Relaxed point defects in ZrSi (P213)

Each is one defect in a periodic cell, named by the atoms that it adds and removes. Nearby atoms may have rearranged, and its site needn't be the most stable one. Unless it was free, the lattice is the bulk crystal's, which may come from another functional.

One Zr vacancy (Si32Zr31), relaxed in r2SCAN:
63
Lattice="10.6371 0 0 0 10.6371 0 0 0 10.6371" pbc="T T T"
Zr 1.034 6.405 0.358
Si 2.083 3.866 0.522
Si 9.061 6.36 0.76
Zr 6.405 0.358 1.034
Si 2.17 9.054 0.981
Zr 6.467 5.693 1.175
Zr 10.032 9.227 1.299
Si 3.628 5.902 1.519
Si 7.43 8.292 1.499
Si 7.209 2.995 1.753
Zr 4.551 3.163 1.798
Zr 4.745 8.505 1.93
Zr 9.704 3.745 1.959
Si 3.866 0.522 2.083
Si 9.054 0.981 2.17
Si 1.753 7.209 2.995
Zr 1.798 4.551 3.163
Zr 9.411 6.998 3.343
Si 5.902 1.519 3.628
Si 6.687 7.064 3.553
Zr 1.959 9.704 3.745
Si 0.522 2.083 3.866
Zr 7.231 9.714 3.856
Si 9.9 10.063 4.112
Si 4.226 4.226 4.226
Zr 6.932 4.437 4.178
Zr 4.178 6.932 4.437
Si 9.912 4.472 4.534
Si 4.534 9.912 4.472
Zr 3.163 1.798 4.551
Zr 8.505 1.93 4.745
Zr 1.175 6.467 5.693
Si 1.519 3.628 5.902
Si 9.161 6.361 6.011
Zr 0.358 1.034 6.405
Si 0.76 9.061 6.36
Si 6.011 9.161 6.361
Zr 5.693 1.175 6.467
Zr 6.611 6.611 6.611
Zr 8.7 9.348 6.635
Si 7.064 3.553 6.687
Zr 4.437 4.178 6.932
Zr 3.343 9.411 6.998
Si 3.553 6.687 7.064
Si 2.995 1.753 7.209
Zr 9.714 3.856 7.231
Si 8.292 1.499 7.43
Si 1.499 7.43 8.292
Zr 1.93 4.745 8.505
Zr 9.348 6.635 8.7
Si 6.36 0.76 9.061
Si 0.981 2.17 9.054
Si 6.361 6.011 9.161
Zr 1.299 10.032 9.227
Zr 6.635 8.7 9.348
Si 9.277 9.277 9.277
Zr 6.998 3.343 9.411
Zr 3.745 1.959 9.704
Zr 3.856 7.231 9.714
Si 10.063 4.112 9.9
Si 4.472 4.534 9.912
Zr 9.227 1.299 10.032
Si 4.112 9.9 10.063

One Si vacancy (Si31Zr32), relaxed in r2SCAN:
63
Lattice="10.6371 0 0 0 10.6371 0 0 0 10.6371" pbc="T T T"
Zr 6.495 1.156 0.266
Si 6.639 9.009 0.409
Si 3.893 2.188 0.529
Zr 0.266 6.495 1.156
Zr 5.582 6.523 1.218
Si 5.82 3.706 1.315
Zr 1.4 1.4 1.4
Si 1.501 9.003 1.368
Si 9.003 1.368 1.501
Zr 8.549 4.127 1.485
Zr 9.559 9.442 1.465
Zr 4.02 9.764 1.627
Zr 3.152 4.522 1.91
Si 8.236 6.974 1.865
Si 2.972 7.212 2.066
Si 0.529 3.893 2.188
Si 7.212 2.066 2.972
Zr 7.038 9.923 3.006
Zr 4.522 1.91 3.152
Si 1.315 5.82 3.706
Si 2.188 0.529 3.893
Zr 6.537 4.537 3.94
Si 6.5 7.293 3.922
Zr 9.764 1.627 4.02
Zr 1.485 8.549 4.127
Zr 9.223 6.931 4.333
Si 4.551 9.994 4.324
Zr 1.91 3.152 4.522
Zr 3.94 6.537 4.537
Si 9.617 9.603 4.483
Si 9.994 4.324 4.551
Zr 6.523 1.218 5.582
Si 7.311 9.105 5.627
Si 3.706 1.315 5.82
Zr 1.156 0.266 6.495
Zr 4.537 3.94 6.537
Si 7.293 3.922 6.5
Zr 1.218 5.582 6.523
Si 9.009 0.409 6.639
Zr 6.656 6.656 6.656
Zr 4.333 9.223 6.931
Zr 9.923 3.006 7.038
Si 1.865 8.236 6.974
Zr 9.792 8.29 7.017
Si 2.066 2.972 7.212
Si 9.105 5.627 7.311
Si 3.922 6.5 7.293
Si 6.974 1.865 8.236
Zr 7.017 9.792 8.29
Zr 4.127 1.485 8.549
Si 1.368 1.501 9.003
Si 0.409 6.639 9.009
Si 5.627 7.311 9.105
Zr 6.931 4.333 9.223
Si 9.405 9.405 9.405
Zr 1.465 9.559 9.442
Zr 9.442 1.465 9.559
Si 9.603 4.483 9.617
Si 4.483 9.617 9.603
Zr 1.627 4.02 9.764
Zr 8.29 7.017 9.792
Zr 3.006 7.038 9.923
Si 4.324 4.551 9.994
